Relaxed structures: Sc2GeBr2

In Sc2GeBr2, a fraction x of the Ge atoms was replaced by Si. Every composition used one cell of 15 atoms with 3 of these sites, and the atoms and the lattice relaxed.

Sc2GeBr2 (C2/m), relaxed in r2SCAN+D3(BJ) (VASP):
{"group": "C2/m", "cell": {"a": 6.673, "b": 3.853, "c": 9.801, "beta": 103.14}, "sites": [["Br", "4i", 0.2217, 0, 0.6656], ["Ge", "2a", 0, 0, 0], ["Sc", "4i", 0.1137, 0.5, 0.8415]]}

Sc2GeBr2 (C2/m), relaxed in rev-vdW-DF2 (Quantum ESPRESSO):
{"group": "C2/m", "cell": {"a": 6.648, "b": 3.838, "c": 9.835, "beta": 103.03}, "sites": [["Br", "4i", 0.2218, 0, 0.6657], ["Ge", "2a", 0, 0, 0], ["Sc", "4i", 0.1138, 0.5, 0.8415]]}

Sc6SiGe2Br6 (C2/m), relaxed in rev-vdW-DF2 (Quantum ESPRESSO):
{"group": "C2/m", "cell": {"a": 6.629, "b": 11.481, "c": 9.848, "beta": 102.98}, "sites": [["Br", "4i", 0.2218, 0, 0.6655], ["Br", "8j", 0.2217, 0.3333, 0.6655], ["Ge", "4g", 0, 0.3333, 0], ["Sc", "4i", 0.1146, 0.5, 0.8412], ["Sc", "8j", 0.1132, 0.1662, 0.8412], ["Si", "2a", 0, 0, 0]]}

Sc6Si2GeBr6 (C2/m), relaxed in rev-vdW-DF2 (Quantum ESPRESSO):
{"group": "C2/m", "cell": {"a": 6.609, "b": 11.447, "c": 9.862, "beta": 102.92}, "sites": [["Br", "4i", 0.2215, 0, 0.6652], ["Br", "8j", 0.2217, 0.3334, 0.6652], ["Ge", "2a", 0, 0, 0], ["Sc", "4i", 0.1126, 0.5, 0.8409], ["Sc", "8j", 0.1141, 0.1672, 0.8409], ["Si", "4g", 0, 0.3333, 0]]}

Sc2SiBr2 (C2/m), relaxed in r2SCAN+D3(BJ) (VASP):
{"group": "C2/m", "cell": {"a": 6.619, "b": 3.822, "c": 9.841, "beta": 102.96}, "sites": [["Br", "4i", 0.2218, 0, 0.6656], ["Sc", "4i", 0.1138, 0.5, 0.8414], ["Si", "2a", 0, 0, 0]]}

Sc2SiBr2 (C2/m), relaxed in rev-vdW-DF2 (Quantum ESPRESSO):
{"group": "C2/m", "cell": {"a": 6.587, "b": 3.803, "c": 9.879, "beta": 102.85}, "sites": [["Br", "4i", 0.2216, 0, 0.665], ["Sc", "4i", 0.1135, 0.5, 0.8407], ["Si", "2a", 0, 0, 0]]}
